Relaxed surfaces of SrBa3Se2Te2 (Pm)

Miller indices refer to the conventional cell with roughly a = 8.2 Å, b = 4.8 Å, c = 8.2 Å, beta = 109.4°. A slab's termination, or an adsorbate's site, needn't be the most stable one. Unless it was free, the lattice is the bulk crystal's, which may come from another functional.

A (10-1) slab (6 Ba, 4 Se, 2 Sr and 4 Te atoms), relaxed in r2SCAN+rVV10 with the first 8 atoms held:
16
Lattice="4.7488 0 0 0 9.5237 0 0 0 26.0109" pbc="T T F"
Ba 2.374 2.203 11.241
Se 0 9.452 11.259
Te 0 4.689 11.38
Ba 2.374 7.164 11.386
Ba 0 9.368 14.625
Te 2.374 2.398 14.682
Sr 0 4.786 14.748
Se 2.374 6.997 14.684
Ba 0 4.574 7.949
Te 2.374 7.16 7.872
Se 2.374 2.2 8.006
Sr 0 0.012 8.15
Se 0 4.721 17.873
Ba 2.374 6.974 17.919
Ba 2.374 2.449 18.05
Te 0 9.465 18.138

A (10-1) slab (6 Ba, 4 Se, 2 Sr and 4 Te atoms), relaxed in r2SCAN+rVV10 with the first 8 atoms held:
16
Lattice="4.7488 0 0 0 9.5237 0 0 0 26.0319" pbc="T T F"
Se 2.374 2.213 11.343
Ba 0 4.583 11.284
Te 2.374 7.137 11.341
Sr 0 0.002 11.407
Ba 2.374 2.203 14.625
Se 0 9.452 14.642
Te 0 4.689 14.764
Ba 2.374 7.164 14.77
Se 0 4.656 8.042
Ba 2.374 6.947 7.963
Te 0 9.434 7.989
Ba 2.374 2.372 8.097
Sr 0 4.803 17.995
Se 2.374 7.01 18.023
Ba 0 9.363 17.976
Te 2.374 2.397 18.157

A (111) slab (12 Ba, 8 Se, 4 Sr and 8 Te atoms), relaxed in r2SCAN+rVV10 with the first 16 atoms held:
32
Lattice="9.4991 0 0 0.0007 9.5216 0 0 0 26.0284" pbc="T T F"
Te 2.334 2.427 11.274
Te 7.166 2.424 11.329
Se 2.33 7.27 11.328
Sr 0.003 9.517 11.268
Ba 4.748 9.513 11.263
Ba 4.754 4.935 11.396
Ba 9.494 4.955 11.403
Se 7.167 7.268 11.389
Te 9.459 0.059 14.636
Ba 2.374 7.145 14.625
Sr 7.128 7.149 14.631
Te 4.791 0.056 14.692
Se 9.455 4.902 14.691
Ba 2.38 2.566 14.758
Ba 7.12 2.587 14.766
Se 4.792 4.9 14.751
Ba 7.129 2.34 7.929
Te 0.042 4.796 7.851
Te 4.708 4.801 7.905
Se 4.701 0.107 7.999
Se 0.038 0.101 8.149
Sr 2.367 2.343 8.07
Ba 2.364 7.335 8.052
Ba 7.134 7.311 8.106
Sr 4.759 4.782 17.835
Ba 9.495 0.193 18.035
Se 2.426 2.547 17.977
Se 7.076 2.546 18.022
Ba 9.494 4.775 17.973
Te 7.081 7.199 18.021
Ba 4.754 0.226 18.098
Te 2.424 7.195 18.168

A (10-1) slab with O added as an adsorbate (12 Ba, 1 O, 8 Se, 4 Sr and 8 Te atoms), relaxed in r2SCAN+rVV10 with the first 24 atoms held:
33
Lattice="9.4976 0 0 0 9.5237 0 0 0 26.0109" pbc="T T F"
Te 2.374 7.16 6.622
Te 7.123 7.16 6.622
Ba 0 4.574 6.699
Ba 4.749 4.574 6.699
Se 2.374 2.2 6.756
Se 7.123 2.2 6.756
Sr 0 0.012 6.9
Sr 4.749 0.012 6.9
Ba 2.374 2.203 9.991
Ba 7.123 2.203 9.991
Se 0 9.452 10.009
Se 4.749 9.452 10.009
Te 0 4.689 10.13
Te 4.749 4.689 10.13
Ba 2.374 7.164 10.136
Ba 7.123 7.164 10.136
Te 2.374 2.398 13.432
Te 7.123 2.398 13.432
Se 2.374 6.997 13.434
Se 7.123 6.997 13.434
Ba 0 9.368 13.375
Ba 4.749 9.368 13.375
Sr 0 4.786 13.498
Sr 4.749 4.786 13.498
Se 4.755 4.673 16.634
Se 0.003 4.956 16.564
Ba 2.515 6.908 16.663
Ba 6.99 6.912 16.665
Ba 2.261 2.438 16.863
Ba 7.232 2.435 16.859
Te 4.75 9.503 16.884
Te 0.013 9.221 17.001
O 9.493 1.606 17.543

A (10-1) slab with O added as an adsorbate (12 Ba, 1 O, 8 Se, 4 Sr and 8 Te atoms), relaxed in r2SCAN+rVV10 with the first 24 atoms held:
33
Lattice="9.4976 0 0 0 9.5237 0 0 0 26.0109" pbc="T T F"
Te 2.374 7.16 6.622
Te 7.123 7.16 6.622
Ba 0 4.574 6.699
Ba 4.749 4.574 6.699
Se 2.374 2.2 6.756
Se 7.123 2.2 6.756
Sr 0 0.012 6.9
Sr 4.749 0.012 6.9
Ba 2.374 2.203 9.991
Ba 7.123 2.203 9.991
Se 0 9.452 10.009
Se 4.749 9.452 10.009
Te 0 4.689 10.13
Te 4.749 4.689 10.13
Ba 2.374 7.164 10.136
Ba 7.123 7.164 10.136
Te 2.374 2.398 13.432
Te 7.123 2.398 13.432
Se 2.374 6.997 13.434
Se 7.123 6.997 13.434
Ba 0 9.368 13.375
Ba 4.749 9.368 13.375
Sr 0 4.786 13.498
Sr 4.749 4.786 13.498
Se 4.847 4.71 16.569
Se 9.287 4.699 16.644
Ba 2.332 6.886 16.735
Ba 7.006 7.075 16.686
Ba 6.995 2.321 16.827
Ba 2.328 2.515 16.864
Te 4.649 9.45 16.925
Te 9.47 9.454 16.884
O 1.342 4.728 17.599

A (10-1) slab with O added as an adsorbate (12 Ba, 1 O, 8 Se, 4 Sr and 8 Te atoms), relaxed in r2SCAN+rVV10 with the first 20 atoms held:
33
Lattice="9.4976 0 0 0 9.5237 0 0 0 26.0109" pbc="T T F"
Te 0 9.465 6.623
Te 4.749 9.465 6.623
Ba 2.374 2.449 6.711
Ba 7.123 2.449 6.711
Ba 2.374 6.974 6.842
Ba 7.123 6.974 6.842
Se 0 4.721 6.888
Se 4.749 4.721 6.888
Sr 0 4.786 10.013
Sr 4.749 4.786 10.013
Te 2.374 2.398 10.079
Te 7.123 2.398 10.079
Se 2.374 6.997 10.077
Se 7.123 6.997 10.077
Ba 0 9.368 10.136
Ba 4.749 9.368 10.136
Te 0 4.689 13.381
Te 4.749 4.689 13.381
Ba 2.374 7.164 13.375
Ba 7.123 7.164 13.375
Se 4.754 9.462 13.377
Ba 2.429 2.216 13.477
Ba 7.135 2.211 13.489
Se 0.025 9.451 13.46
O 5.985 7.191 15.867
Sr 0.218 0.144 16.54
Sr 4.914 9.352 16.471
Se 2.582 2.191 16.693
Se 7.275 2.168 16.697
Ba 4.978 4.824 16.716
Ba 0.234 4.404 16.78
Te 2.361 7.162 16.967
Te 7.515 7.161 17.187

A (10-1) slab with O added as an adsorbate (12 Ba, 1 O, 8 Se, 4 Sr and 8 Te atoms), relaxed in r2SCAN+rVV10 with the first 24 atoms held:
33
Lattice="9.4976 0 0 0 9.5237 0 0 0 26.0109" pbc="T T F"
Te 2.374 7.16 6.622
Te 7.123 7.16 6.622
Ba 0 4.574 6.699
Ba 4.749 4.574 6.699
Se 2.374 2.2 6.756
Se 7.123 2.2 6.756
Sr 0 0.012 6.9
Sr 4.749 0.012 6.9
Ba 2.374 2.203 9.991
Ba 7.123 2.203 9.991
Se 0 9.452 10.009
Se 4.749 9.452 10.009
Te 0 4.689 10.13
Te 4.749 4.689 10.13
Ba 2.374 7.164 10.136
Ba 7.123 7.164 10.136
Te 2.374 2.398 13.432
Te 7.123 2.398 13.432
Se 2.374 6.997 13.434
Se 7.123 6.997 13.434
Ba 0 9.368 13.375
Ba 4.749 9.368 13.375
Sr 0 4.786 13.498
Sr 4.749 4.786 13.498
O 3.829 9.442 15.895
Se 0.194 4.72 16.608
Se 4.869 4.716 16.594
Ba 2.577 7.142 16.611
Ba 2.603 2.24 16.721
Ba 7.309 6.873 16.65
Ba 7.329 2.55 16.792
Te 0.018 9.459 16.926
Te 4.992 9.439 17.544

A (10-1) slab with O added as an adsorbate (12 Ba, 1 O, 8 Se, 4 Sr and 8 Te atoms), relaxed in r2SCAN+rVV10 with the first 20 atoms held:
33
Lattice="9.4976 0 0 0 9.5237 0 0 0 26.0109" pbc="T T F"
Te 0 9.465 6.623
Te 4.749 9.465 6.623
Ba 2.374 2.449 6.711
Ba 7.123 2.449 6.711
Ba 2.374 6.974 6.842
Ba 7.123 6.974 6.842
Se 0 4.721 6.888
Se 4.749 4.721 6.888
Sr 0 4.786 10.013
Sr 4.749 4.786 10.013
Te 2.374 2.398 10.079
Te 7.123 2.398 10.079
Se 2.374 6.997 10.077
Se 7.123 6.997 10.077
Ba 0 9.368 10.136
Ba 4.749 9.368 10.136
Te 0 4.689 13.381
Te 4.749 4.689 13.381
Ba 2.374 7.164 13.375
Ba 7.123 7.164 13.375
Ba 7.124 2.228 13.516
Ba 2.374 2.263 13.49
Se 0 9.468 13.474
Se 4.749 9.469 13.472
O 7.119 6.035 15.901
Sr 0.135 0.265 16.561
Sr 4.614 0.266 16.561
Se 2.377 2.417 16.713
Ba 4.927 4.812 16.744
Ba 9.32 4.813 16.742
Se 7.123 2.237 16.788
Te 2.373 7.317 16.855
Te 7.125 7.527 17.263

A (10-1) slab with S added as an adsorbate (12 Ba, 1 S, 8 Se, 4 Sr and 8 Te atoms), relaxed in r2SCAN+rVV10 with the first 20 atoms held:
33
Lattice="9.4976 0 0 0 9.5237 0 0 0 26.0109" pbc="T T F"
Te 0 9.465 6.623
Te 4.749 9.465 6.623
Ba 2.374 2.449 6.711
Ba 7.123 2.449 6.711
Ba 2.374 6.974 6.842
Ba 7.123 6.974 6.842
Se 0 4.721 6.888
Se 4.749 4.721 6.888
Sr 0 4.786 10.013
Sr 4.749 4.786 10.013
Te 2.374 2.398 10.079
Te 7.123 2.398 10.079
Se 2.374 6.997 10.077
Se 7.123 6.997 10.077
Ba 0 9.368 10.136
Ba 4.749 9.368 10.136
Te 0 4.689 13.381
Te 4.749 4.689 13.381
Ba 2.374 7.164 13.375
Ba 7.123 7.164 13.375
Ba 2.375 2.212 13.503
Ba 7.123 2.238 13.504
Se 0.001 9.441 13.481
Se 4.748 9.441 13.482
Sr 4.878 0.117 16.608
Sr 9.373 0.118 16.607
Se 2.376 2.064 16.676
Se 7.124 2.254 16.76
Ba 0.051 4.577 16.902
Ba 4.694 4.577 16.903
Te 7.122 7.185 16.879
Te 2.376 7.363 16.859
S 2.369 5.7 18.603

A (10-1) slab with S added as an adsorbate (12 Ba, 1 S, 8 Se, 4 Sr and 8 Te atoms), relaxed in r2SCAN+rVV10 with the first 20 atoms held:
33
Lattice="9.4976 0 0 0 9.5237 0 0 0 26.0109" pbc="T T F"
Te 0 9.465 6.623
Te 4.749 9.465 6.623
Ba 2.374 2.449 6.711
Ba 7.123 2.449 6.711
Ba 2.374 6.974 6.842
Ba 7.123 6.974 6.842
Se 0 4.721 6.888
Se 4.749 4.721 6.888
Sr 0 4.786 10.013
Sr 4.749 4.786 10.013
Te 2.374 2.398 10.079
Te 7.123 2.398 10.079
Se 2.374 6.997 10.077
Se 7.123 6.997 10.077
Ba 0 9.368 10.136
Ba 4.749 9.368 10.136
Te 0 4.689 13.381
Te 4.749 4.689 13.381
Ba 2.374 7.164 13.375
Ba 7.123 7.164 13.375
Ba 7.117 2.214 13.403
Ba 2.378 2.211 13.513
Se 4.755 9.461 13.477
Se 9.494 9.452 13.453
S 7.229 2.195 16.389
Sr 0.04 9.497 16.582
Sr 4.757 0.067 16.689
Se 2.304 2.204 16.723
Ba 0 4.602 16.844
Ba 4.761 4.54 16.868
Te 2.391 7.153 16.884
Te 7.129 7.181 16.865
Se 6.449 2.175 18.492

A (10-1) slab with S added as an adsorbate (12 Ba, 1 S, 8 Se, 4 Sr and 8 Te atoms), relaxed in r2SCAN+rVV10 with the first 24 atoms held:
33
Lattice="9.4976 0 0 0 9.5237 0 0 0 26.0109" pbc="T T F"
Te 2.374 7.16 6.622
Te 7.123 7.16 6.622
Ba 0 4.574 6.699
Ba 4.749 4.574 6.699
Se 2.374 2.2 6.756
Se 7.123 2.2 6.756
Sr 0 0.012 6.9
Sr 4.749 0.012 6.9
Ba 2.374 2.203 9.991
Ba 7.123 2.203 9.991
Se 0 9.452 10.009
Se 4.749 9.452 10.009
Te 0 4.689 10.13
Te 4.749 4.689 10.13
Ba 2.374 7.164 10.136
Ba 7.123 7.164 10.136
Te 2.374 2.398 13.432
Te 7.123 2.398 13.432
Se 2.374 6.997 13.434
Se 7.123 6.997 13.434
Ba 0 9.368 13.375
Ba 4.749 9.368 13.375
Sr 0 4.786 13.498
Sr 4.749 4.786 13.498
Se 9.491 4.637 16.542
Se 4.745 4.819 16.633
Te 9.496 0.143 16.795
Ba 2.472 2.577 16.825
Ba 7.014 2.575 16.825
Ba 2.304 7.014 16.776
Ba 7.175 7.012 16.769
Te 4.741 9.509 16.871
S 9.48 8.072 18.596

A (10-1) slab with S added as an adsorbate (12 Ba, 1 S, 8 Se, 4 Sr and 8 Te atoms), relaxed in r2SCAN+rVV10 with the first 20 atoms held:
33
Lattice="9.4976 0 0 0 9.5237 0 0 0 26.0109" pbc="T T F"
Te 0 9.465 6.623
Te 4.749 9.465 6.623
Ba 2.374 2.449 6.711
Ba 7.123 2.449 6.711
Ba 2.374 6.974 6.842
Ba 7.123 6.974 6.842
Se 0 4.721 6.888
Se 4.749 4.721 6.888
Sr 0 4.786 10.013
Sr 4.749 4.786 10.013
Te 2.374 2.398 10.079
Te 7.123 2.398 10.079
Se 2.374 6.997 10.077
Se 7.123 6.997 10.077
Ba 0 9.368 10.136
Ba 4.749 9.368 10.136
Te 0 4.689 13.381
Te 4.749 4.689 13.381
Ba 2.374 7.164 13.375
Ba 7.123 7.164 13.375
Ba 2.375 2.233 13.41
Ba 7.123 2.231 13.528
Se 0.002 9.463 13.466
Se 4.748 9.463 13.466
Se 2.382 2.065 16.585
Sr 4.863 9.459 16.598
Sr 9.39 9.46 16.598
Se 7.125 2.163 16.75
Te 2.377 7.252 16.824
Ba 0.05 4.579 16.906
Ba 4.7 4.578 16.908
Te 7.126 7.103 16.892
S 2.372 3.215 18.501

A (10-1) slab with S added as an adsorbate (12 Ba, 1 S, 8 Se, 4 Sr and 8 Te atoms), relaxed in r2SCAN+rVV10 with the first 20 atoms held:
33
Lattice="9.4976 0 0 0 9.5237 0 0 0 26.0109" pbc="T T F"
Te 0 9.465 6.623
Te 4.749 9.465 6.623
Ba 2.374 2.449 6.711
Ba 7.123 2.449 6.711
Ba 2.374 6.974 6.842
Ba 7.123 6.974 6.842
Se 0 4.721 6.888
Se 4.749 4.721 6.888
Sr 0 4.786 10.013
Sr 4.749 4.786 10.013
Te 2.374 2.398 10.079
Te 7.123 2.398 10.079
Se 2.374 6.997 10.077
Se 7.123 6.997 10.077
Ba 0 9.368 10.136
Ba 4.749 9.368 10.136
Te 0 4.689 13.381
Te 4.749 4.689 13.381
Ba 2.374 7.164 13.375
Ba 7.123 7.164 13.375
Ba 2.358 2.213 13.403
Ba 7.127 2.212 13.508
Se 0.006 9.462 13.471
Se 4.743 9.454 13.457
Se 2.529 2.224 16.568
Sr 4.85 9.461 16.585
Sr 9.482 0.063 16.702
Se 7.025 2.214 16.695
Ba 4.836 4.682 16.841
Ba 0.016 4.532 16.895
Te 2.402 7.183 16.865
Te 7.185 7.164 16.893
S 1.293 2.11 18.429

A (10-1) slab (12 Ba, 8 Se, 4 Sr and 8 Te atoms), relaxed in HSE06+D4 with the first 20 atoms held:
32
Lattice="9.4976 0 0 0 9.5237 0 0 0 26.0109" pbc="T T F"
Te 0 9.465 6.623
Te 4.749 9.465 6.623
Ba 2.374 2.449 6.711
Ba 7.123 2.449 6.711
Ba 2.374 6.974 6.842
Ba 7.123 6.974 6.842
Se 0 4.721 6.888
Se 4.749 4.721 6.888
Sr 0 4.786 10.013
Sr 4.749 4.786 10.013
Te 2.374 2.398 10.079
Te 7.123 2.398 10.079
Se 2.374 6.997 10.077
Se 7.123 6.997 10.077
Ba 0 9.368 10.136
Ba 4.749 9.368 10.136
Te 0 4.689 13.381
Te 4.749 4.689 13.381
Ba 2.374 7.164 13.375
Ba 7.123 7.164 13.375
Ba 2.374 2.183 13.531
Ba 7.123 2.183 13.531
Se 0 9.438 13.46
Se 4.749 9.438 13.46
Sr 0 9.52 16.571
Sr 4.749 9.52 16.571
Se 2.374 2.188 16.732
Se 7.123 2.188 16.732
Ba 0 4.568 16.773
Ba 4.749 4.568 16.773
Te 2.374 7.155 16.852
Te 7.123 7.155 16.852

A (10-1) slab with S added as an adsorbate (12 Ba, 1 S, 8 Se, 4 Sr and 8 Te atoms), relaxed in HSE06+D4 with the first 20 atoms held:
33
Lattice="9.4976 0 0 0 9.5237 0 0 0 26.0109" pbc="T T F"
Te 0 9.465 6.623
Te 4.749 9.465 6.623
Ba 2.374 2.449 6.711
Ba 7.123 2.449 6.711
Ba 2.374 6.974 6.842
Ba 7.123 6.974 6.842
Se 0 4.721 6.888
Se 4.749 4.721 6.888
Sr 0 4.786 10.013
Sr 4.749 4.786 10.013
Te 2.374 2.398 10.079
Te 7.123 2.398 10.079
Se 2.374 6.997 10.077
Se 7.123 6.997 10.077
Ba 0 9.368 10.136
Ba 4.749 9.368 10.136
Te 0 4.689 13.381
Te 4.749 4.689 13.381
Ba 2.374 7.164 13.375
Ba 7.123 7.164 13.375
Ba 2.374 2.177 13.535
Ba 7.123 2.205 13.537
Se 0 9.43 13.488
Se 4.749 9.43 13.488
Sr 4.88 0.101 16.613
Sr 9.364 0.1 16.614
Se 2.379 2.048 16.676
Se 7.125 2.238 16.757
Te 7.121 7.166 16.847
Te 2.373 7.375 16.829
Ba 0.044 4.569 16.859
Ba 4.707 4.567 16.858
S 2.377 5.674 18.521
